Relaxed surfaces of TeSb2Sc6I6 (P-3m1)

Miller indices refer to the conventional cell with roughly a = 4.1 Å, c = 31.9 Å. A slab's termination, or an adsorbate's site, needn't be the most stable one. Unless it was free, the lattice is the bulk crystal's, which may come from another functional.

A (0001) slab (6 I, 2 Sb, 6 Sc and 1 Te atoms), relaxed in r2SCAN with the first 9 atoms held:
15
Lattice="4.1499 0 0 -2.0749 3.5939 0 0 0 42.975" pbc="T T F"
Sc 0 2.396 12.411
I 2.075 1.198 14.235
I 0 2.396 18.021
Sc 2.075 1.198 19.859
Sb 0 0 21.451
Sc 0 2.396 23.045
I 2.075 1.198 24.88
I 0 2.396 28.666
Sc 2.075 1.198 30.501
I 0 2.396 7.45
Sc 2.075 1.198 9.273
Te 0 0 10.842
Sb 0 0 32.095
Sc 0 2.396 33.687
I 2.075 1.198 35.525
